Relaxed crystal structures

Sm2Zr3Ge4 (P21/c), relaxed in r2SCAN:
{"group": "P2_1/c", "cell": {"a": 7.486, "b": 7.491, "c": 7.294, "beta": 109.34}, "sites": [["Sm", "4e", 0.3105, 0.1724, 0.4332], ["Zr", "2a", 0, 0, 0], ["Zr", "4e", 0.2466, 0.6736, 0.2506], ["Ge", "4e", 0.0082, 0.1315, 0.6354], ["Ge", "4e", 0.4152, 0.5373, 0.6416]]}

ZrGe (Cmcm), relaxed in r2SCAN:
{"group": "Cmcm", "cell": {"a": 3.826, "b": 10.145, "c": 3.867}, "sites": [["Zr", "4c", 0, 0.1425, 0.25], ["Ge", "4c", 0, 0.4122, 0.25]]}

ZrGe2 (Fddd), relaxed in r2SCAN:
{"group": "Fddd", "origin": 1, "cell": {"a": 8.995, "b": 5.27, "c": 9.16}, "sites": [["Zr", "8a", 0, 0, 0], ["Ge", "16e", 0.3392, 0, 0]]}

Zr5Ge3 (I4/mcm), relaxed in r2SCAN:
{"group": "I4/mcm", "cell": {"a": 7.1, "c": 12.553}, "sites": [["Zr", "4c", 0, 0, 0], ["Zr", "16l", 0.1616, 0.6616, 0.1502], ["Ge", "4a", 0, 0, 0.25], ["Ge", "8h", 0.3645, 0.8645, 0]]}

Zr2Ge (Fddd), relaxed in r2SCAN:
{"group": "Fddd", "origin": 2, "cell": {"a": 5.418, "b": 9.387, "c": 18.981}, "sites": [["Zr", "16g", 0.125, 0.125, 0.0475], ["Zr", "16f", 0.125, 0.452, 0.125], ["Ge", "16g", 0.125, 0.125, 0.5009]]}

Zr2Ge (P6222), relaxed in r2SCAN:
{"group": "P6_222", "cell": {"a": 5.421, "c": 14.23}, "sites": [["Zr", "6f", 0.5, 0, 0.1037], ["Zr", "6i", 0.1722, 0.3444, 0], ["Ge", "3b", 0, 0, 0.5], ["Ge", "3d", 0.5, 0, 0.5]]}
